Relaxed crystal structures

FeRuAl4 (F222), relaxed in r2SCAN:
{"group": "F222", "cell": {"a": 7.89, "b": 4.67, "c": 8.701}, "sites": [["Fe", "4a", 0, 0, 0], ["Ru", "4c", 0.25, 0.25, 0.25], ["Al", "8e", 0.3283, 0, 0], ["Al", "8j", 0.5777, 0.25, 0.25]]}

CaFe2Al8Si2 (Cmcm), relaxed in r2SCAN:
{"group": "Cmcm", "cell": {"a": 9.017, "b": 9.942, "c": 8.588}, "sites": [["Ca", "4c", 0, 0.125, 0.25], ["Fe", "8d", 0.25, 0.25, 0], ["Si", "8g", 0.2257, 0.3541, 0.25], ["Al", "8g", 0.352, 0.1257, 0.25], ["Al", "8f", 0, 0.1599, 0.5971], ["Al", "8f", 0, 0.3785, 0.0597], ["Al", "8e", 0.2249, 0, 0]]}

FeOsAl4 (I41/amd), relaxed in r2SCAN:
{"group": "I4_1/amd", "origin": 1, "cell": {"a": 4.359, "c": 16.736}, "sites": [["Fe", "4a", 0, 0, 0], ["Os", "4b", 0, 0, 0.5], ["Al", "8e", 0, 0, 0.171], ["Al", "8e", 0, 0, 0.3291]]}

FeAl2Si (P63/mmc), relaxed in r2SCAN:
{"group": "P6_3/mmc", "cell": {"a": 3.975, "c": 7.67}, "sites": [["Fe", "2c", "1/3", "2/3", 0.25], ["Al", "4f", "1/3", "2/3", 0.581], ["Si", "2b", 0, 0, 0.25]]}

VFeRuAl (F-43m), relaxed in r2SCAN:
{"group": "F-43m", "cell": {"a": 5.827}, "sites": [["Al", "4a", 0, 0, 0], ["V", "4b", 0.5, 0.5, 0.5], ["Fe", "4c", 0.25, 0.25, 0.25], ["Ru", "4d", 0.75, 0.75, 0.75]]}

WFeAl2Si2 (F222), relaxed in r2SCAN:
{"group": "F222", "cell": {"a": 7.876, "b": 4.56, "c": 8.708}, "sites": [["Fe", "4a", 0, 0, 0], ["W", "4c", 0.25, 0.25, 0.25], ["Al", "8e", 0.3333, 0, 0], ["Si", "8j", 0.5805, 0.25, 0.25]]}

WFeAl2Si2 (F222), relaxed in r2SCAN:
{"group": "F222", "cell": {"a": 8.047, "b": 4.608, "c": 8.514}, "sites": [["W", "4a", 0, 0, 0], ["Fe", "4c", 0.25, 0.25, 0.25], ["Al", "8e", 0.3299, 0, 0], ["Si", "8j", 0.5831, 0.25, 0.25]]}
